Relaxed structures: Ru(0001) on LiF(110) (rock salt structure)

The metal film is strained to fit the substrate, and the learned potential PET-MAD placed it. DFT then relaxed the substrate's upper half and the film's two nearest planes, with the rest of the film rigid.

The substrate's slab alone (36 F and 36 Li atoms), relaxed in r2SCAN+rVV10:
72
Lattice="5.619 3.9732 0 -5.619 7.9465 0 0 0 26.9442" pbc="T T F"
F -0.003 1.988 5.5
F 2.806 1.988 5.5
F -2.813 5.961 5.5
F -0.003 5.961 5.5
F 2.806 5.961 5.5
F -0.003 9.934 5.5
Li -0.001 3.967 5.62
Li 2.809 3.967 5.62
Li -2.81 7.94 5.62
Li -0.001 7.94 5.62
Li 2.809 7.94 5.62
Li -0.001 11.913 5.62
Li 1.401 1.984 6.802
Li -1.409 5.957 6.802
Li 1.401 5.957 6.802
Li 4.21 5.957 6.802
Li -1.409 9.931 6.802
Li 1.401 9.931 6.802
F -1.407 3.974 6.854
F 1.402 3.974 6.854
F 4.212 3.974 6.854
F -4.217 7.948 6.854
F -1.407 7.948 6.854
F 1.402 7.948 6.854
Li 0 0 8.313
F 0 1.987 8.313
F 2.81 1.987 8.313
Li -2.809 3.973 8.313
Li 0 3.973 8.313
Li 2.809 3.973 8.313
F -2.809 5.96 8.313
F 0 5.96 8.313
F 2.809 5.96 8.313
Li -2.81 7.947 8.313
Li 0 7.947 8.313
F 0 9.933 8.313
Li 1.403 1.987 9.657
F -1.407 3.973 9.681
F 1.403 3.973 9.681
F 4.213 3.973 9.681
Li -1.407 5.96 9.657
Li 1.403 5.96 9.657
Li 4.212 5.96 9.657
F -4.216 7.947 9.681
F -1.406 7.947 9.681
F 1.403 7.947 9.681
Li -1.407 9.933 9.657
Li 1.403 9.933 9.657
F -0.003 1.987 11.12
F 2.807 1.987 11.12
F -2.812 5.96 11.12
F -0.003 5.96 11.12
F 2.807 5.96 11.12
F -0.003 9.933 11.12
Li -0.003 3.973 11.184
Li 2.807 3.973 11.184
Li 5.616 3.973 11.184
Li -2.812 7.946 11.184
Li -0.003 7.946 11.184
Li 2.807 7.946 11.184
Li 1.402 1.986 12.353
Li -1.408 5.959 12.353
Li 1.402 5.959 12.353
Li 4.211 5.959 12.353
Li -1.408 9.933 12.353
Li 1.402 9.933 12.353
F -1.408 3.973 12.469
F 1.401 3.973 12.469
F 4.211 3.973 12.469
F -4.218 7.946 12.469
F -1.408 7.946 12.469
F 1.401 7.946 12.469

The strained film alone (44 Ru atoms), relaxed in r2SCAN+rVV10:
44
Lattice="5.619 3.9732 0 -5.619 7.9465 0 0 0 26.9442" pbc="T T F"
Ru 0.644 2.38 14.852
Ru 3.198 3.103 14.852
Ru -1.4 4.186 14.852
Ru 1.154 4.909 14.852
Ru 3.708 5.631 14.852
Ru -3.443 5.992 14.852
Ru -0.889 6.715 14.852
Ru 1.665 7.437 14.852
Ru -5.486 7.798 14.852
Ru -2.932 8.521 14.852
Ru -0.378 9.243 14.852
Ru -0.412 1.292 16.927
Ru 2.142 2.015 16.927
Ru 0.099 3.821 16.927
Ru 2.653 4.543 16.927
Ru -1.945 5.627 16.927
Ru 0.609 6.349 16.927
Ru 3.163 7.072 16.927
Ru -3.988 7.433 16.927
Ru -1.434 8.155 16.927
Ru 1.12 8.878 16.927
Ru -0.923 10.684 16.927
Ru 0.643 2.389 19.078
Ru 3.197 3.112 19.078
Ru -1.401 4.195 19.078
Ru 1.153 4.918 19.078
Ru 3.707 5.64 19.078
Ru -3.444 6.001 19.078
Ru -0.89 6.724 19.078
Ru 1.664 7.446 19.078
Ru -5.487 7.807 19.078
Ru -2.933 8.53 19.078
Ru -0.379 9.252 19.078
Ru -0.379 1.306 21.206
Ru 2.175 2.028 21.206
Ru 0.132 3.834 21.206
Ru 2.686 4.557 21.206
Ru -1.912 5.64 21.206
Ru 0.642 6.363 21.206
Ru 3.197 7.085 21.206
Ru -3.955 7.446 21.206
Ru -1.401 8.169 21.206
Ru 1.153 8.891 21.206
Ru -0.89 10.697 21.206
